Relaxed structures from a DFT study of gaseous SnH3(tBu); name: (tert-butyl)trihydridotin

They can include metastable forms and fragments. An ion may have rearranged or come apart. Learned potentials proposed many of the starting structures.

The neutral form of SnH3(tBu) (4 C, 12 H and 1 Sn atoms, singlet), relaxed in ωB97X-D3(BJ):
17
pbc="F F F"
Sn 0.929 1.692 -0.337
H -0.088 2.753 -1.21
H 1.358 2.428 1.145
H 2.348 1.409 -1.247
C 0.846 -1.09 0.817
C -0.09 -0.163 0.033
C -1.356 0.125 0.847
C -0.458 -0.798 -1.313
H 1.135 -0.654 1.788
H 1.771 -1.307 0.256
H 0.348 -2.056 1.022
H -1.903 -0.814 1.054
H -1.12 0.59 1.819
H -2.044 0.797 0.309
H -1.126 -0.148 -1.903
H 0.435 -1.008 -1.925
H -0.985 -1.757 -1.155

The cation of SnH3(tBu) (4 C, 12 H and 1 Sn atoms, charge +1, doublet), relaxed in ωB97X-D3(BJ):
17
pbc="F F F"
Sn 0.98 1.769 -0.347
H -0.229 2.577 -1.198
H 1.255 2.234 1.249
H 2.29 1.176 -1.225
C 0.887 -1.064 0.825
C -0.182 -0.329 0.065
C -1.357 0.184 0.85
C -0.437 -0.758 -1.354
H 1.147 -0.579 1.778
H 1.794 -1.241 0.228
H 0.477 -2.062 1.08
H -1.985 -0.694 1.108
H -1.067 0.651 1.803
H -1.997 0.867 0.271
H -1.09 -0.063 -1.903
H 0.488 -0.94 -1.921
H -0.975 -1.727 -1.309

The anion of SnH3(tBu) (4 C, 12 H and 1 Sn atoms, charge -1, doublet), relaxed in ωB97X-D3(BJ):
17
pbc="F F F"
Sn 1.688 0.839 -0.918
H 0.644 2.012 -1.733
H 2.059 1.698 0.582
H 3.229 1.408 -1.783
C 0.332 -1.229 1.112
C -0.177 -0.241 0.076
C -1 0.859 0.728
C -0.97 -0.941 -1.016
H 0.952 -0.726 1.875
H 0.956 -2.013 0.646
H -0.504 -1.739 1.644
H -1.909 0.45 1.229
H -0.415 1.399 1.493
H -1.336 1.604 -0.014
H -1.294 -0.228 -1.796
H -0.367 -1.72 -1.514
H -1.886 -1.432 -0.613
